Relaxed structures from a DFT study of these cases:
- Al vacancy in Cu2Al3 (P-3m1)
- interstitial Cu in Cu2Al3 (P-3m1)
- interstitial Al in Cu2Al3 (P-3m1)
- Cu on Al's site in Cu2Al3 (P-3m1)
- Cu vacancy in Cu2Al3 (P-3m1)
- Al on Cu's site in Cu2Al3 (P-3m1)

They can include metastable forms and reference structures, such as a clean host or a free molecule. Learned potentials proposed many of the starting structures, and made any amorphous part.

A periodic cell (Al109Cu71), relaxed in r2SCAN:
180
Lattice="0 0 14.9769 0 14.2101 4.9923 -12.3063 7.105 -4.9923" pbc="T T T"
Al -8.199 4.737 -1.752
Al -10.178 8.245 -1.785
Cu -6.152 5.92 -0.796
Cu -8.195 9.471 -0.804
Cu -10.253 13.035 -0.804
Al -6.154 3.553 -0.004
Al -8.206 7.106 0.018
Al -10.178 10.702 0.072
Cu -8.204 4.737 0.796
Cu -4.108 4.74 0.795
Cu -10.29 8.309 0.789
Cu -6.153 8.289 0.796
Cu -8.166 11.864 0.816
Cu -10.255 15.394 0.796
Al -4.118 2.382 1.737
Al 0 2.368 1.687
Al -2.07 5.928 1.737
Al -4.102 9.475 1.749
Al -8.203 16.578 1.749
Al -10.259 20.111 1.737
Al -6.154 5.921 1.751
Al -8.189 9.47 1.754
Al -10.251 13.041 1.754
Al -6.137 13.035 1.758
Al -8.2 4.733 3.246
Al -4.109 4.741 3.245
Al 0 4.826 3.207
Al -6.148 8.288 3.246
Al -2.048 8.294 3.24
Al -8.197 11.846 3.248
Al -4.099 11.839 3.243
Al -10.254 15.399 3.246
Al -6.154 15.398 3.243
Al -10.238 8.279 3.253
Al 0 2.368 4.221
Cu -6.154 5.922 4.2
Cu -2.053 5.93 4.188
Cu -8.201 9.474 4.195
Cu -4.1 9.473 4.194
Cu 0 9.474 4.196
Cu -10.253 13.029 4.195
Cu -6.149 13.028 4.202
Cu -2.053 13.023 4.189
Cu -8.203 16.581 4.194
Cu -4.105 16.578 4.189
Cu -10.248 20.124 4.188
Al -8.205 7.105 4.997
Al -4.106 7.111 4.994
Al 0 7.103 5.01
Al -10.252 10.659 4.993
Al -6.152 10.657 4.992
Al -2.051 10.657 4.988
Al -8.204 14.211 4.992
Al -4.101 14.211 4.994
Al -10.252 17.756 4.994
Al -2.128 3.597 5.064
Cu -2.016 1.204 5.782
Cu 0 4.696 5.782
Cu -4.14 4.759 5.808
Cu -10.255 8.289 5.792
Cu -6.156 8.292 5.791
Cu -2.051 8.289 5.789
Cu -8.203 11.843 5.786
Cu -4.103 11.84 5.787
Cu 0 11.835 5.787
Cu -10.254 15.39 5.791
Cu -6.155 15.395 5.787
Cu -2.056 15.392 5.774
Al -2.055 5.936 6.746
Al -8.203 9.475 6.739
Al -4.103 9.473 6.741
Al 0 9.473 6.743
Al -10.253 13.026 6.739
Al -6.153 13.026 6.742
Al -2.047 13.006 6.729
Al -8.205 16.578 6.741
Al -10.245 20.12 6.746
Al 0 2.368 6.844
Al -6.169 5.93 6.75
Al -4.109 4.741 8.241
Al 0 4.757 8.245
Al -10.249 8.286 8.23
Al -6.152 8.293 8.236
Al -2.052 8.294 8.238
Al -8.204 11.842 8.232
Al -4.108 11.842 8.232
Al 0 11.833 8.237
Al -2.128 15.35 8.2
Al -10.251 15.393 8.236
Al -6.155 15.389 8.232
Cu 0 2.368 9.231
Cu -6.157 5.923 9.194
Cu -2.053 5.924 9.187
Cu -8.201 9.473 9.181
Cu -4.103 9.476 9.187
Cu 0 9.472 9.193
Cu -10.254 13.028 9.181
Cu -6.154 13.025 9.189
Cu -2.058 13.019 9.181
Cu -8.203 16.577 9.187
Cu -4.111 16.576 9.181
Cu -10.254 20.128 9.187
Al -6.154 3.552 9.984
Al -2.054 3.554 9.985
Al -8.206 7.106 9.987
Al -4.102 7.106 9.984
Al 0 7.104 9.989
Al -10.249 10.661 9.967
Al -6.153 10.658 9.98
Al -2.055 10.651 9.986
Al -8.203 14.21 9.98
Al -4.1 14.211 10.002
Al -10.254 17.762 9.984
Al -6.161 17.763 9.986
Al 0 14.121 10.056
Cu -2.052 1.184 10.784
Cu -4.104 4.738 10.779
Cu 0 4.737 10.784
Cu -10.251 8.287 10.767
Cu -6.151 8.29 10.78
Cu -2.052 8.285 10.783
Cu -8.199 11.845 10.78
Cu -4.102 11.842 10.781
Cu 0 11.798 10.8
Cu -10.254 15.396 10.78
Cu -6.153 15.394 10.781
Cu -8.208 18.948 10.783
Al -4.103 2.37 11.731
Al 0 2.368 11.739
Al -6.153 5.921 11.734
Al -2.053 5.921 11.731
Al -8.189 9.487 11.722
Al -4.101 9.473 11.733
Al 0 9.455 11.743
Al -10.236 13.033 11.722
Al -6.153 13.026 11.735
Al -2.062 13.015 11.739
Al -8.204 16.58 11.733
Al -4.117 16.575 11.739
Al -10.256 20.129 11.731
Al -4.103 4.737 13.225
Al 0 4.744 13.223
Al -6.151 8.284 13.225
Al -2.055 8.288 13.228
Al -8.197 11.846 13.229
Al -4.106 11.838 13.23
Al 0 11.834 13.233
Al -10.258 15.399 13.225
Al -6.158 15.393 13.23
Al -2.069 15.384 13.238
Al -8.207 18.944 13.228
Cu 0 2.368 14.161
Cu -2.052 5.923 14.173
Cu -4.104 9.471 14.179
Cu 0 9.468 14.187
Cu -6.152 13.027 14.185
Cu -2.052 13.023 14.18
Cu -8.207 16.578 14.179
Cu -4.106 16.579 14.18
Cu -10.254 20.128 14.173
Al -2.057 3.556 14.959
Al -4.103 7.105 14.972
Al 0 7.103 14.979
Al -6.146 10.658 14.978
Al -2.052 10.657 14.977
Al -8.2 14.216 14.978
Al -4.102 14.21 14.982
Al 0 14.207 14.978
Al -10.255 17.762 14.972
Cu 0 4.742 15.759
Cu -2.052 8.291 15.772
Cu -4.098 11.842 15.776
Cu 0 11.84 15.771
Cu -6.15 15.397 15.776
Cu -8.203 18.945 15.772
Al 0 9.474 16.727
Al -2.05 13.024 16.724
Al 0 11.841 18.217
Al -2.057 15.391 18.215
Al 0 14.203 19.952

A periodic cell (Al107Cu73), relaxed in r2SCAN:
180
Lattice="0 0 14.9769 0 14.2101 4.9923 -12.3063 7.105 -4.9923" pbc="T T T"
Al -10.306 5.95 -3.273
Al -8.224 4.748 -1.761
Al -10.251 8.292 -1.756
Cu -4.098 2.366 -0.792
Cu -10.258 5.922 -0.806
Cu -6.157 5.921 -0.798
Cu -8.201 9.475 -0.795
Cu -10.257 13.022 -0.798
Cu 0 0 0
Al -2.049 3.549 0
Al -6.152 3.552 -0.006
Al -8.207 7.106 -0.003
Al -4.104 7.108 0
Al -10.256 10.655 -0.003
Al -6.153 10.658 0
Al -8.202 14.207 0
Al -10.257 17.766 0
Cu -2.064 1.192 0.787
Cu -8.205 4.737 0.788
Cu -4.103 4.741 0.794
Cu -10.257 8.288 0.795
Cu -6.156 8.291 0.797
Cu -8.204 11.838 0.797
Cu -10.252 15.392 0.794
Al 0 2.31 1.719
Al -4.101 2.368 1.745
Al -10.257 5.922 1.746
Al -6.154 5.922 1.747
Al -2.048 5.92 1.748
Al -10.255 13.025 1.747
Al -8.204 16.581 1.748
Al -8.207 9.472 1.753
Al -4.102 9.474 1.751
Al -6.153 13.025 1.751
Al -2.055 1.187 3.236
Al -8.207 4.738 3.239
Al -4.102 4.736 3.242
Al 0 4.713 3.231
Al -10.257 8.288 3.247
Al -6.154 8.289 3.246
Al -2.048 8.29 3.244
Al -8.205 11.841 3.246
Al -4.101 11.842 3.247
Al -10.256 15.394 3.242
Al -6.151 15.396 3.244
Cu -4.105 2.37 4.197
Cu 0 2.365 4.187
Cu -10.257 5.922 4.197
Cu -6.156 5.919 4.195
Cu -2.049 5.917 4.194
Cu -8.205 9.473 4.204
Cu -4.103 9.469 4.198
Cu 0 9.478 4.2
Cu -10.258 13.024 4.195
Cu -6.157 13.028 4.198
Cu -2.064 13.018 4.206
Cu -8.206 16.582 4.194
Al 0 0 4.983
Al -2.051 3.55 4.989
Al -6.153 3.553 4.992
Al -8.207 7.104 4.996
Al -4.104 7.102 4.992
Al 0 7.106 4.986
Al -10.257 10.656 4.996
Al -6.152 10.658 4.998
Al -2.049 10.661 4.992
Al -8.208 14.21 4.992
Al -4.098 14.21 4.992
Al -10.257 17.764 4.989
Cu -2.05 1.183 5.787
Cu -8.201 4.735 5.787
Cu -4.102 4.733 5.789
Cu 0 4.736 5.781
Cu -10.258 8.288 5.798
Cu -6.157 8.289 5.791
Cu -2.054 8.287 5.786
Cu -8.206 11.838 5.791
Cu -4.098 11.844 5.785
Cu 0 11.827 5.779
Cu -10.258 15.396 5.789
Cu -6.157 15.393 5.786
Al -4.1 2.367 6.745
Al 0 2.367 6.738
Al -10.251 5.918 6.749
Al -6.153 5.92 6.743
Al -2.051 5.92 6.739
Al -4.103 9.476 6.74
Al 0 9.474 6.738
Al -10.256 13.026 6.743
Al -6.151 13.024 6.74
Al -2 13.055 6.712
Al -8.205 16.579 6.739
Al -8.224 9.462 6.753
Al -2.049 1.183 8.239
Al -8.205 4.737 8.239
Al -4.101 4.736 8.238
Al 0 4.734 8.232
Al -6.155 8.291 8.237
Al -2.051 8.289 8.234
Al -8.204 11.839 8.237
Al 0 11.837 8.228
Al -4.082 11.853 8.224
Al -10.255 15.395 8.238
Al -6.153 15.395 8.234
Al -10.306 8.26 8.265
Cu -4.102 2.368 9.196
Cu 0 2.367 9.19
Cu -10.242 5.913 9.198
Cu -6.149 5.923 9.191
Cu -2.048 5.919 9.188
Cu -8.208 9.471 9.192
Cu -4.1 9.477 9.186
Cu 0 9.47 9.19
Cu -10.252 13.028 9.191
Cu -6.149 13.026 9.186
Cu -2.048 13.028 9.179
Cu -8.204 16.582 9.188
Al 0 0 9.994
Al -6.154 3.553 9.991
Al -2.049 3.551 9.988
Al -8.208 7.105 9.985
Al -4.098 7.105 9.985
Al 0 7.105 9.985
Al -10.257 10.654 9.985
Al -6.154 10.657 9.979
Al -2.049 10.659 9.981
Al -8.202 14.213 9.985
Al -4.099 14.211 9.981
Al -10.256 17.765 9.988
Cu -2.048 1.183 10.79
Cu -8.208 4.739 10.777
Cu -4.1 4.733 10.783
Cu 0 4.74 10.78
Cu -10.242 8.297 10.771
Cu -6.149 8.288 10.779
Cu -2.048 8.291 10.782
Cu -8.204 11.846 10.779
Cu -4.102 11.842 10.773
Cu 0 11.843 10.78
Cu -10.257 15.398 10.783
Cu -6.15 15.396 10.782
Al -4.082 2.357 11.746
Al 0 2.373 11.741
Al -6.155 5.919 11.733
Al -2.051 5.921 11.735
Al -8.205 9.473 11.73
Al -4.101 9.474 11.731
Al 0 9.476 11.738
Al -10.258 13.025 11.733
Al -6.152 13.027 11.731
Al -2.049 13.027 11.73
Al -8.204 16.579 11.735
Al -4.103 4.734 13.229
Al 0 4.736 13.232
Al -6.153 8.29 13.226
Al -2.051 8.29 13.23
Al -8.204 11.841 13.226
Al -4.1 11.843 13.224
Al 0 11.844 13.231
Al -10.258 15.395 13.229
Al -6.152 15.394 13.23
Al -2 1.155 13.258
Cu 0 2.383 14.19
Cu -2.054 5.923 14.183
Cu -4.102 9.477 14.18
Cu 0 9.474 14.189
Cu -6.15 13.025 14.18
Cu -2.05 13.027 14.182
Cu -8.204 16.574 14.183
Al 0 7.104 14.983
Al -2.051 10.66 14.98
Al -4.099 14.209 14.98
Cu 0 4.732 15.769
Cu -2.049 8.293 15.775
Cu -4.105 11.84 15.772
Cu 0 11.845 15.783
Cu -6.149 15.394 15.775
Al 0 9.497 16.738
Al -2.055 13.023 16.733
Al 0 11.9 18.25

A periodic cell (Al107Cu73), relaxed in r2SCAN:
180
Lattice="0 0 14.9769 0 14.2101 4.9923 -12.3063 7.105 -4.9923" pbc="T T T"
Al -10.236 5.927 -3.241
Al -10.363 8.351 -1.813
Al -8.202 4.736 -1.747
Cu -4.084 2.372 -0.788
Cu -10.256 5.938 -0.802
Cu -6.148 5.918 -0.796
Cu -8.22 9.465 -0.802
Cu -10.27 13.016 -0.802
Al -6.145 3.549 0.004
Al -8.204 7.105 -0.027
Al -4.095 7.1 0.004
Al -10.251 10.66 -0.001
Al -6.159 10.652 -0.004
Al -8.212 14.207 -0.004
Al -10.256 17.772 0.004
Al 0 0.054 0.108
Al -2.004 3.526 0.108
Cu -8.198 4.738 0.796
Cu -4.085 4.727 0.793
Cu -10.252 8.287 0.765
Cu -6.151 8.283 0.796
Cu -8.204 11.842 0.796
Cu -10.259 15.399 0.796
Cu 0 2.368 1.729
Al -10.251 5.922 1.742
Al -6.144 5.916 1.747
Al -8.203 9.469 1.742
Al -10.258 13.028 1.742
Al -6.157 13.024 1.75
Al -2.036 5.934 1.752
Al -4.105 9.476 1.752
Al -8.203 16.574 1.752
Al -1.943 1.246 3.179
Al 0 4.612 3.179
Al -8.2 4.738 3.243
Al -4.089 4.729 3.24
Al -10.254 8.289 3.229
Al -6.152 8.285 3.243
Al -2.05 8.291 3.245
Al -8.209 11.839 3.242
Al -4.099 11.844 3.247
Al -10.259 15.397 3.243
Al -6.149 15.396 3.247
Cu -4.086 2.36 4.19
Cu -10.253 5.925 4.194
Cu -6.146 5.917 4.195
Cu -2.036 5.911 4.19
Cu -8.207 9.47 4.194
Cu -4.102 9.474 4.2
Cu 0 9.48 4.196
Cu -10.26 13.026 4.194
Cu -6.161 13.021 4.197
Cu -2.039 13.04 4.205
Cu -8.204 16.578 4.2
Cu 0 2.368 4.261
Al -2.056 3.555 4.991
Al -8.199 7.102 4.989
Al -4.094 7.102 4.988
Al 0 7.105 4.965
Al -10.256 10.657 4.988
Al -6.158 10.653 4.994
Al -2.05 10.666 4.996
Al -8.211 14.208 4.994
Al -4.12 14.2 4.98
Al -10.254 17.771 4.988
Cu -2.103 15.364 5.746
Cu -8.199 4.738 5.79
Cu -4.102 4.737 5.788
Cu 0 4.741 5.757
Cu -10.253 8.288 5.778
Cu -6.151 8.285 5.79
Cu -2.047 8.294 5.789
Cu -8.208 11.84 5.79
Cu -4.112 11.832 5.791
Cu 0 11.861 5.786
Cu -10.258 15.398 5.79
Cu -6.166 15.39 5.791
Al 0 2.368 6.745
Al -10.254 5.926 6.745
Al -6.149 5.919 6.742
Al -2.048 5.923 6.734
Al -8.208 9.47 6.745
Al -4.103 9.469 6.744
Al 0 9.484 6.739
Al -10.26 13.024 6.745
Al -6.162 13.021 6.745
Al -2.07 13.032 6.744
Al -8.209 16.58 6.744
Al -4.107 16.559 6.744
Al -2.052 1.184 8.221
Al -8.207 4.739 8.24
Al -4.097 4.734 8.234
Al 0 4.738 8.221
Al -10.271 8.298 8.23
Al -6.157 8.291 8.24
Al -2.048 8.292 8.235
Al -8.22 11.833 8.241
Al -4.104 11.841 8.237
Al 0 11.857 8.232
Al -10.256 15.39 8.24
Al -6.155 15.392 8.237
Cu 0 2.368 9.183
Cu -10.267 5.935 9.197
Cu -6.145 5.916 9.189
Cu -2.047 5.921 9.186
Cu -8.222 9.477 9.197
Cu -4.102 9.473 9.192
Cu 0 9.482 9.187
Cu -10.262 13.008 9.197
Cu -6.158 13.023 9.189
Cu -2.05 13.044 9.182
Cu -8.204 16.578 9.192
Al 0 0.001 9.981
Al -2.05 3.552 9.981
Al -8.187 7.095 9.972
Al -4.095 7.103 9.986
Al 0 7.111 9.981
Al -6.161 10.654 9.988
Al -2.052 10.666 9.981
Al -8.212 14.205 9.988
Al -4.102 14.21 9.958
Al 0 14.205 9.984
Al -10.253 17.769 9.986
Al -6.147 17.757 9.981
Al -10.302 10.631 10.093
Cu -10.203 8.259 10.738
Cu -2.055 15.392 10.749
Cu -4.099 4.735 10.782
Cu 0 4.74 10.77
Cu -6.14 8.285 10.784
Cu -2.048 8.293 10.782
Cu -8.221 11.832 10.778
Cu -4.108 11.843 10.781
Cu 0 11.842 10.781
Cu -10.252 15.408 10.784
Cu -6.156 15.388 10.781
Al -4.098 2.365 11.737
Al 0 2.368 11.734
Al -6.144 5.916 11.737
Al -2.046 5.919 11.737
Al -8.2 9.454 11.736
Al -4.098 9.475 11.737
Al 0 9.478 11.734
Al -10.27 13.04 11.736
Al -6.162 13.021 11.731
Al -2.055 13.027 11.727
Al -8.201 16.581 11.737
Al -4.103 16.574 11.727
Al -2.035 1.193 13.223
Al -4.086 4.728 13.233
Al 0 4.718 13.223
Al -6.152 8.287 13.23
Al -2.05 8.285 13.232
Al -8.218 11.834 13.224
Al -4.106 11.843 13.228
Al 0 11.847 13.227
Al -10.256 15.396 13.23
Al -6.154 15.39 13.228
Cu 0 2.368 14.185
Cu -2.045 5.903 14.189
Cu -4.102 9.473 14.184
Cu 0 9.483 14.181
Cu -6.16 13.022 14.18
Cu -2.053 13.03 14.178
Cu -8.204 16.579 14.184
Cu -4.1 16.575 14.178
Al 0 7.125 14.964
Al -2.053 10.664 14.979
Al -4.107 14.207 14.974
Al -6.148 17.758 14.979
Cu 0 4.796 15.73
Cu -2.054 8.303 15.776
Cu -4.107 11.843 15.774
Cu 0 11.846 15.774
Cu -6.155 15.39 15.774
Cu -2.054 15.393 15.762
Cu -8.194 18.937 15.776
Al 0 9.484 16.729
Al -2.052 13.031 16.729
Al 0 11.86 18.225
